Relaxed surfaces of SmIrIn (Pnma)

Miller indices refer to the conventional cell with roughly a = 7.1 Å, b = 4.4 Å, c = 8.4 Å. A slab's termination, or an adsorbate's site, needn't be the most stable one. Unless it was free, the lattice is the bulk crystal's, which may come from another functional.

A (210) slab with C added as an adsorbate (1 C, 12 In, 12 Ir and 12 Sm atoms), relaxed in RPBE with the first 18 atoms held:
37
Lattice="8.6338 0 0 0 11.386 0 0 0 22.4545" pbc="T T F"
Sm 1.581 5.381 6.822
Sm 2.736 11.074 6.822
In 0.438 2.192 6.935
Ir 3.193 2.69 6.86
In 3.879 7.885 6.935
Ir 1.124 8.383 6.86
In 4.992 4.806 7.072
In 7.958 10.499 7.072
Sm 5.77 1.69 7.824
Sm 7.181 7.383 7.824
Ir 7.636 4.371 7.872
Ir 5.315 10.064 7.872
Ir 1.086 0.327 9.175
Ir 3.231 6.02 9.175
Sm 2.753 3.016 9.556
Sm 1.564 8.709 9.556
In 0.537 5.504 9.906
In 3.78 11.197 9.906
In 8.098 2.487 10.051
In 4.839 8.173 10.063
Sm 5.896 4.966 10.327
Sm 7.047 10.675 10.39
Ir 5.424 2.024 10.812
Ir 7.532 7.673 10.754
Ir 3.247 9.336 12.047
Sm 1.48 0.509 12.117
Ir 1.032 3.575 12.066
Sm 2.748 6.251 12.227
In 0.592 8.805 12.861
In 4.73 0.124 13.016
In 3.594 3.007 12.952
In 8.104 5.706 12.958
Ir 7.473 10.954 13.102
Sm 7.182 2.474 13.198
Ir 5.414 4.987 13.246
Sm 5.814 8.412 13.171
C 4.661 6.396 14.018

A (210) slab with C added as an adsorbate (1 C, 12 In, 12 Ir and 12 Sm atoms), relaxed in RPBE with the first 18 atoms held:
37
Lattice="8.6338 0 0 0 11.386 0 0 0 22.4545" pbc="T T F"
Sm 1.581 5.381 6.822
Sm 2.736 11.074 6.822
In 0.438 2.192 6.935
Ir 3.193 2.69 6.86
In 3.879 7.885 6.935
Ir 1.124 8.383 6.86
In 4.992 4.806 7.072
In 7.958 10.499 7.072
Sm 5.77 1.69 7.824
Sm 7.181 7.383 7.824
Ir 7.636 4.371 7.872
Ir 5.315 10.064 7.872
Ir 1.086 0.327 9.175
Ir 3.231 6.02 9.175
Sm 2.753 3.016 9.556
Sm 1.564 8.709 9.556
In 0.537 5.504 9.906
In 3.78 11.197 9.906
In 4.84 8.173 10.043
In 8.114 2.485 10.079
Sm 5.889 4.945 10.434
Sm 7.061 10.664 10.396
Ir 7.516 7.674 10.733
Ir 5.409 1.958 10.797
Sm 2.834 6.198 12.144
Ir 3.273 9.26 12.074
Sm 1.489 0.363 12.174
Ir 0.857 3.756 12.228
In 4.721 0.035 13.041
In 3.723 3.027 13.009
In 8.057 5.915 13.032
In 0.642 8.747 12.953
Ir 5.376 5.203 13.133
Sm 5.839 8.313 13.129
Ir 7.434 10.859 13.118
Sm 7.02 2.498 13.198
C 1.43 2.489 13.392

A (210) slab (12 In, 12 Ir and 12 Sm atoms), relaxed in RPBE with the first 18 atoms held:
36
Lattice="8.6338 0 0 0 11.386 0 0 0 22.4545" pbc="T T F"
Sm 1.581 5.381 6.822
Sm 2.736 11.074 6.822
In 0.438 2.192 6.935
Ir 3.193 2.69 6.86
In 3.879 7.885 6.935
Ir 1.124 8.383 6.86
In 4.992 4.806 7.072
In 7.958 10.499 7.072
Sm 5.77 1.69 7.824
Sm 7.181 7.383 7.824
Ir 7.636 4.371 7.872
Ir 5.315 10.064 7.872
Ir 1.086 0.327 9.175
Ir 3.231 6.02 9.175
Sm 2.753 3.016 9.556
Sm 1.564 8.709 9.556
In 0.537 5.504 9.906
In 3.78 11.197 9.906
In 8.093 2.489 10.048
In 4.854 8.185 10.048
Sm 5.881 4.98 10.403
Sm 7.068 10.67 10.402
Ir 5.4 1.98 10.774
Ir 7.547 7.674 10.777
Sm 1.462 0.618 12.13
Ir 0.989 3.631 12.084
Sm 2.856 6.309 12.132
Ir 3.323 9.322 12.086
In 3.642 3.191 12.884
In 0.671 8.886 12.878
In 4.753 0.115 13.038
In 8.195 5.808 13.038
Sm 7.048 2.613 13.132
Ir 5.441 5.312 13.099
Sm 5.899 8.306 13.133
Ir 7.508 11.009 13.099
